Relaxed surfaces of ErMn6Sn6 (P6/mmm)

Miller indices refer to the conventional cell with roughly a = 5.7 Å, c = 9.2 Å. A slab's termination, or an adsorbate's site, needn't be the most stable one. Unless it was free, the lattice is the bulk crystal's, which may come from another functional.

A (0001) slab (2 Er, 12 Mn and 12 Sn atoms), relaxed in r2SCAN with the first 12 atoms held:
26
Lattice="5.6413 0 0 0 9.7376 0 0 0 22.8852" pbc="T T F"
Sn 2.821 1.69 6.275
Sn 0 3.336 6.272
Sn 0 6.559 6.275
Sn 2.821 8.205 6.272
Sn 0 0.037 7.867
Sn 2.821 4.905 7.867
Mn 2.821 0.048 8.718
Mn 1.41 2.501 8.681
Mn 4.232 2.501 8.681
Mn 0 4.917 8.718
Mn 1.411 7.369 8.681
Mn 4.23 7.369 8.681
Er 0 0.05 10.937
Er 2.821 4.919 10.937
Sn 2.821 1.677 10.973
Sn 0 3.291 10.953
Sn 0 6.545 10.973
Sn 2.821 8.16 10.953
Mn 2.821 0.042 13.304
Mn 1.438 2.49 13.309
Mn 4.203 2.49 13.309
Mn 0 4.911 13.304
Mn 1.382 7.359 13.309
Mn 4.259 7.359 13.309
Sn 0 0.064 14.091
Sn 2.821 4.932 14.091

A (0001) slab with H added as an adsorbate (4 Er, 1 H, 24 Mn and 24 Sn atoms), relaxed in r2SCAN with the first 24 atoms held:
53
Lattice="5.6413 9.7376 0 -5.6413 9.7376 0 0 0 22.8852" pbc="T T F"
Sn 0 3.336 6.272
Sn 0 6.559 6.275
Sn -2.821 8.205 6.272
Sn 2.821 8.205 6.272
Sn -2.821 11.428 6.275
Sn 2.821 11.428 6.275
Sn 0 13.074 6.272
Sn 0 16.296 6.275
Sn 0 0.037 7.867
Sn -2.821 4.905 7.867
Sn 2.821 4.905 7.867
Sn 0 9.774 7.867
Mn -1.41 2.501 8.681
Mn 1.41 2.501 8.681
Mn 0 4.917 8.718
Mn -4.23 7.369 8.681
Mn -1.411 7.369 8.681
Mn 1.411 7.369 8.681
Mn 4.23 7.369 8.681
Mn -2.821 9.786 8.718
Mn 2.821 9.786 8.718
Mn -1.41 12.238 8.681
Mn 1.41 12.238 8.681
Mn 0 14.655 8.718
Er 0.004 0.046 10.937
Er -2.821 4.906 10.939
Er 2.821 4.914 10.934
Sn -2.821 8.161 10.937
Er -0.005 9.783 10.937
Sn -0.001 3.29 10.954
Sn -0.007 6.543 10.984
Sn 2.821 8.156 10.958
Sn -2.821 11.418 10.97
Sn 2.821 11.394 10.96
Sn 0.001 13.027 10.954
Sn 0.007 16.28 10.984
Mn 1.434 2.48 13.31
Mn -0.012 4.905 13.321
Mn -4.244 7.346 13.306
Mn -1.397 7.346 13.307
Mn 1.378 7.344 13.324
Mn -2.821 9.791 13.299
Mn 2.82 9.771 13.306
Mn -1.434 12.217 13.31
Mn 1.446 12.215 13.287
Mn 4.195 12.215 13.287
Mn 0.012 14.643 13.321
Mn -1.378 17.082 13.324
Sn -0.04 0.074 14.068
Sn 2.82 4.919 14.082
Sn 0.04 9.812 14.068
Sn 2.82 14.594 14.077
H -2.821 8.112 14.186

A (0001) slab with S added as an adsorbate (4 Er, 24 Mn, 1 S and 24 Sn atoms, net moment 0.3 μB), relaxed in r2SCAN with the first 24 atoms held:
53
Lattice="5.6413 9.7376 0 -5.6413 9.7376 0 0 0 22.8852" pbc="T T F"
Sn 0 3.336 6.272
Sn 0 6.559 6.275
Sn -2.821 8.205 6.272
Sn 2.821 8.205 6.272
Sn -2.821 11.428 6.275
Sn 2.821 11.428 6.275
Sn 0 13.074 6.272
Sn 0 16.296 6.275
Sn 0 0.037 7.867
Sn -2.821 4.905 7.867
Sn 2.821 4.905 7.867
Sn 0 9.774 7.867
Mn -1.41 2.501 8.681
Mn 1.41 2.501 8.681
Mn 0 4.917 8.718
Mn -4.23 7.369 8.681
Mn -1.411 7.369 8.681
Mn 1.411 7.369 8.681
Mn 4.23 7.369 8.681
Mn -2.821 9.786 8.718
Mn 2.821 9.786 8.718
Mn -1.41 12.238 8.681
Mn 1.41 12.238 8.681
Mn 0 14.655 8.718
Er 0 0.02 10.931
Er -2.827 4.92 10.921
Er 2.827 4.92 10.921
Sn -2.809 8.161 10.95
Sn 2.809 8.161 10.95
Er 0 9.786 10.936
Sn 0 13.013 10.946
Sn 0 16.274 10.94
Sn 0 3.285 10.96
Sn 0 6.521 10.985
Sn -2.841 11.425 10.997
Sn 2.841 11.425 10.997
Mn 0 14.65 13.232
Mn -1.37 17.097 13.245
Mn 1.37 17.097 13.245
Mn 0 4.928 13.313
Mn -1.397 7.343 13.313
Mn 1.397 7.343 13.313
Mn -2.824 9.764 13.334
Mn 2.824 9.764 13.334
Mn -1.422 12.218 13.319
Mn 1.422 12.218 13.319
Mn -4.188 12.196 13.356
Mn 4.188 12.196 13.356
Sn -2.71 14.711 14.029
Sn 2.71 14.711 14.029
Sn 0 9.782 14.081
Sn 0 19.414 14.07
S 0 3.334 14.953

A (0001) slab (4 Er, 24 Mn and 24 Sn atoms), relaxed in r2SCAN with the first 24 atoms held:
52
Lattice="5.6413 9.7376 0 -5.6413 9.7376 0 0 0 22.8852" pbc="T T F"
Sn 0 3.336 6.272
Sn 0 6.559 6.275
Sn -2.821 8.205 6.272
Sn 2.821 8.205 6.272
Sn -2.821 11.428 6.275
Sn 2.821 11.428 6.275
Sn 0 13.074 6.272
Sn 0 16.296 6.275
Sn 0 0.037 7.867
Sn -2.821 4.905 7.867
Sn 2.821 4.905 7.867
Sn 0 9.774 7.867
Mn -1.41 2.501 8.681
Mn 1.41 2.501 8.681
Mn 0 4.917 8.718
Mn -4.23 7.369 8.681
Mn -1.411 7.369 8.681
Mn 1.411 7.369 8.681
Mn 4.23 7.369 8.681
Mn -2.821 9.786 8.718
Mn 2.821 9.786 8.718
Mn -1.41 12.238 8.681
Mn 1.41 12.238 8.681
Mn 0 14.655 8.718
Er 0 0.046 10.934
Er -2.824 4.914 10.939
Er 2.824 4.914 10.939
Er 0 9.781 10.937
Sn 0 3.289 10.954
Sn 0 6.536 10.974
Sn -2.821 8.157 10.953
Sn 2.821 8.157 10.953
Sn -2.822 11.409 10.972
Sn 2.822 11.409 10.972
Sn 0 13.023 10.952
Sn 0 16.281 10.971
Mn -1.434 2.48 13.312
Mn 1.434 2.48 13.312
Mn 0 4.904 13.314
Mn -4.256 7.348 13.307
Mn -1.384 7.347 13.308
Mn 1.384 7.347 13.308
Mn 4.256 7.348 13.307
Mn -2.822 9.774 13.307
Mn 2.822 9.774 13.307
Mn -1.437 12.216 13.308
Mn 1.437 12.216 13.308
Mn 0 14.645 13.295
Sn 0 0.054 14.087
Sn -2.823 4.919 14.091
Sn 2.823 4.919 14.091
Sn 0 9.788 14.088

A (0001) slab (2 Er, 12 Mn and 12 Sn atoms), relaxed in RPBE with the first 14 atoms held:
26
Lattice="5.5702 0 0 0 9.6338 0 0 0 22.9241" pbc="T T F"
Sn 0 0.166 6.268
Sn 2.785 4.983 6.268
Mn 2.785 0.083 7.121
Mn 1.416 2.544 7.108
Mn 4.154 2.544 7.108
Mn 0 4.9 7.121
Mn 1.369 7.361 7.108
Mn 4.201 7.361 7.108
Sn 2.785 1.726 9.442
Sn 0 6.543 9.442
Er 0 0.1 9.459
Sn 0 3.292 9.475
Er 2.785 4.917 9.459
Sn 2.785 8.109 9.475
Mn 2.785 0.11 11.74
Mn 1.396 2.478 11.747
Mn 4.175 2.478 11.747
Mn 0 4.927 11.74
Mn 1.39 7.295 11.747
Mn 4.181 7.295 11.747
Sn 0 0.037 12.541
Sn 2.785 4.854 12.541
Sn 2.785 1.702 14.213
Sn 0 3.324 14.157
Sn 0 6.519 14.213
Sn 2.785 8.141 14.157

A (0001) slab with H added as an adsorbate (2 Er, 1 H, 12 Mn and 12 Sn atoms, net moment 0.5 μB), relaxed in RPBE with the first 12 atoms held:
27
Lattice="5.5702 0 0 0 9.6338 0 0 0 22.9241" pbc="T T F"
Sn 2.785 1.676 6.252
Sn 0 3.3 6.289
Sn 0 6.493 6.252
Sn 2.785 8.117 6.289
Sn 0 0.026 7.888
Sn 2.785 4.842 7.888
Mn 2.785 0.075 8.72
Mn 1.387 2.474 8.708
Mn 4.184 2.474 8.708
Mn 0 4.892 8.72
Mn 1.398 7.29 8.708
Mn 4.172 7.29 8.708
Er 0 0.086 11.006
Sn 2.785 1.694 11.012
Sn 0 3.29 10.973
Er 2.785 4.899 10.998
Sn 0 6.513 10.98
Sn 2.785 8.095 10.975
Mn 2.785 0.058 13.33
Mn 1.413 2.544 13.33
Mn 4.157 2.544 13.331
Mn 0 4.899 13.326
Mn 1.378 7.355 13.302
Mn 4.193 7.354 13.301
Sn 0 0.178 14.18
Sn 2.785 4.98 14.166
H 5.569 6.536 14.165

A (0001) slab with OH added as an adsorbate (2 Er, 1 H, 12 Mn, 1 O and 12 Sn atoms, net moment 0.4 μB), relaxed in RPBE with the first 12 atoms held:
28
Lattice="5.5702 0 0 0 9.6338 0 0 0 22.9241" pbc="T T F"
Sn 2.785 1.676 6.252
Sn 0 3.3 6.289
Sn 0 6.493 6.252
Sn 2.785 8.117 6.289
Sn 0 0.026 7.888
Sn 2.785 4.842 7.888
Mn 2.785 0.075 8.72
Mn 1.387 2.474 8.708
Mn 4.184 2.474 8.708
Mn 0 4.892 8.72
Mn 1.398 7.29 8.708
Mn 4.172 7.29 8.708
Sn 0 3.298 10.946
Er 0 0.088 11.015
Sn 2.785 1.687 10.997
Er 2.785 4.904 11.008
Sn 0 6.524 11.013
Sn 2.785 8.096 10.973
Mn 2.785 0.103 13.333
Mn 1.415 2.555 13.265
Mn 4.155 2.555 13.265
Mn 0 4.818 13.367
Mn 1.404 7.45 13.35
Mn 4.166 7.45 13.35
Sn 2.785 4.872 14.136
Sn 0 0.317 14.179
O 0 6.523 14.608
H 5.569 6.526 15.578

A (0001) slab with CO added as an adsorbate (1 C, 2 Er, 12 Mn, 1 O and 12 Sn atoms, net moment 1.1 μB), relaxed in RPBE with the first 12 atoms held:
28
Lattice="5.5702 0 0 0 9.6338 0 0 0 22.9241" pbc="T T F"
Sn 2.785 1.676 6.252
Sn 0 3.3 6.289
Sn 0 6.493 6.252
Sn 2.785 8.117 6.289
Sn 0 0.026 7.888
Sn 2.785 4.842 7.888
Mn 2.785 0.075 8.72
Mn 1.387 2.474 8.708
Mn 4.184 2.474 8.708
Mn 0 4.892 8.72
Mn 1.398 7.29 8.708
Mn 4.172 7.29 8.708
Er 5.564 0.085 10.968
Sn 2.788 1.686 11.011
Sn 0.007 3.291 10.963
Er 2.787 4.896 10.972
Sn 0.003 6.528 11.012
Sn 2.763 8.096 10.988
Mn 2.793 0.072 13.344
Mn 1.456 2.607 13.304
Mn 4.179 2.569 13.303
Mn 0.045 4.928 13.34
Mn 1.294 7.36 13.344
Mn 4.185 7.388 13.328
Sn 0.051 0.256 14.104
Sn 2.848 5.015 14.12
C 0.46 6.862 14.904
O 0.107 6.647 16.018

A (0001) slab with CO2H added as an adsorbate (1 C, 2 Er, 1 H, 12 Mn, 2 O and 12 Sn atoms, net moment 0.5 μB), relaxed in RPBE with the first 12 atoms held:
30
Lattice="5.5702 0 0 0 9.6338 0 0 0 22.9241" pbc="T T F"
Sn 2.785 1.676 6.252
Sn 0 3.3 6.289
Sn 0 6.493 6.252
Sn 2.785 8.117 6.289
Sn 0 0.026 7.888
Sn 2.785 4.842 7.888
Mn 2.785 0.075 8.72
Mn 1.387 2.474 8.708
Mn 4.184 2.474 8.708
Mn 0 4.892 8.72
Mn 1.398 7.29 8.708
Mn 4.172 7.29 8.708
Er 0 0.068 10.936
Sn 2.785 8.114 10.943
Sn 0 3.274 10.998
Er 2.785 4.899 10.996
Sn 0 6.496 10.997
Sn 2.785 1.704 11.051
Mn 1.361 7.434 13.246
Mn 4.209 7.434 13.246
Mn 2.784 0.011 13.314
Mn 1.4 2.579 13.419
Mn 4.17 2.579 13.418
Mn 0 4.947 13.371
Sn 5.57 0.119 14.032
Sn 2.785 5.235 14.14
C 2.783 0.877 15.085
O 2.788 2.175 15.135
H 2.785 8.969 16.177
O 2.788 0.303 16.312
